Relaxed structures: CdAlAsSe

In CdAlAsSe, every As atom was replaced by P, Sb or Bi. Each began in the structure of CdAlAsSe, and the atoms and the lattice relaxed within its symmetry.

CdAlAsSe (R3m), relaxed in LDA (GPAW):
{"group": "R3m", "cell": {"a": 4.075, "c": 20.327}, "sites": [["Al", "3a", 0, 0, 0.5062], ["As", "3a", 0, 0, 0.8747], ["Cd", "3a", 0, 0, 0.0003], ["Se", "3a", 0, 0, 0.3876]]}

CdAlAsSe (R3m), relaxed in r2SCAN+D3(BJ) (GPAW):
{"group": "R3m", "cell": {"a": 4.098, "c": 20.633}, "sites": [["Al", "3a", 0, 0, 0.506], ["As", "3a", 0, 0, 0.8742], ["Cd", "3a", 0, 0, 0.9995], ["Se", "3a", 0, 0, 0.3889]]}

CdAlPSe (R3m), relaxed in LDA (GPAW):
{"group": "R3m", "cell": {"a": 3.979, "c": 20.136}, "sites": [["Al", "3a", 0, 0, 0.4916], ["Cd", "3a", 0, 0, 0.0029], ["P", "3a", 0, 0, 0.1255], ["Se", "3a", 0, 0, 0.6112]]}

CdAlPSe (R3m), relaxed in r2SCAN+D3(BJ) (GPAW):
{"group": "R3m", "cell": {"a": 3.999, "c": 20.447}, "sites": [["Al", "3a", 0, 0, 0.5081], ["Cd", "3a", 0, 0, 0.9964], ["P", "3a", 0, 0, 0.8741], ["Se", "3a", 0, 0, 0.3901]]}

CdAlSbSe (R3m), relaxed in LDA (GPAW):
{"group": "R3m", "cell": {"a": 4.281, "c": 20.826}, "sites": [["Al", "3a", 0, 0, 0.5013], ["Cd", "3a", 0, 0, 0.0064], ["Sb", "3a", 0, 0, 0.8758], ["Se", "3a", 0, 0, 0.3852]]}

CdAlSbSe (R3m), relaxed in r2SCAN+D3(BJ) (GPAW):
{"group": "R3m", "cell": {"a": 4.32, "c": 21.122}, "sites": [["Al", "3a", 0, 0, 0.5012], ["Cd", "3a", 0, 0, 0.0058], ["Sb", "3a", 0, 0, 0.8753], ["Se", "3a", 0, 0, 0.3864]]}

CdAlBiSe (R3m), relaxed in PBEsol (VASP):
{"group": "R3m", "cell": {"a": 4.41, "c": 21.346}, "sites": [["Al", "3a", 0, 0, 0.4991], ["Bi", "3a", 0, 0, 0.8758], ["Cd", "3a", 0, 0, 0.0088], ["Se", "3a", 0, 0, 0.385]]}

CdAlBiSe (R3m), relaxed in LDA (GPAW):
{"group": "R3m", "cell": {"a": 4.356, "c": 21.072}, "sites": [["Al", "3a", 0, 0, 0.5008], ["Bi", "3a", 0, 0, 0.1238], ["Cd", "3a", 0, 0, 0.9912], ["Se", "3a", 0, 0, 0.6156]]}

CdAlBiSe (R3m), relaxed in r2SCAN+D3(BJ) (GPAW):
{"group": "R3m", "cell": {"a": 4.401, "c": 21.356}, "sites": [["Al", "3a", 0, 0, 0.4992], ["Bi", "3a", 0, 0, 0.8756], ["Cd", "3a", 0, 0, 0.0082], ["Se", "3a", 0, 0, 0.3856]]}

CdAlPSe (R3m), held on the lattice of CdAlAsSe, relaxed in r2SCAN (VASP):
{"group": "R3m", "cell": {"a": 4.12, "c": 20.736}, "sites": [["Al", "3a", 0, 0, 0.5079], ["Cd", "3a", 0, 0, 0.9973], ["P", "3a", 0, 0, 0.8738], ["Se", "3a", 0, 0, 0.3897]]}

CdAlPSe (R3m), held on the lattice of CdAlAsSe, relaxed in PBEsol (VASP):
{"group": "R3m", "cell": {"a": 4.116, "c": 20.592}, "sites": [["Al", "3a", 0, 0, 0.4918], ["Cd", "3a", 0, 0, 0.0023], ["P", "3a", 0, 0, 0.126], ["Se", "3a", 0, 0, 0.6112]]}

CdAlPSe (R3m), held on the lattice of CdAlAsSe, relaxed in LDA (GPAW):
{"group": "R3m", "cell": {"a": 4.075, "c": 20.327}, "sites": [["Al", "3a", 0, 0, 0.4917], ["Cd", "3a", 0, 0, 0.0021], ["P", "3a", 0, 0, 0.1256], ["Se", "3a", 0, 0, 0.6119]]}

CdAlPSe (R3m), held on the lattice of CdAlAsSe, relaxed in r2SCAN+D3(BJ) (GPAW):
{"group": "R3m", "cell": {"a": 4.098, "c": 20.633}, "sites": [["Al", "3a", 0, 0, 0.492], ["Cd", "3a", 0, 0, 0.0027], ["P", "3a", 0, 0, 0.1261], ["Se", "3a", 0, 0, 0.6105]]}
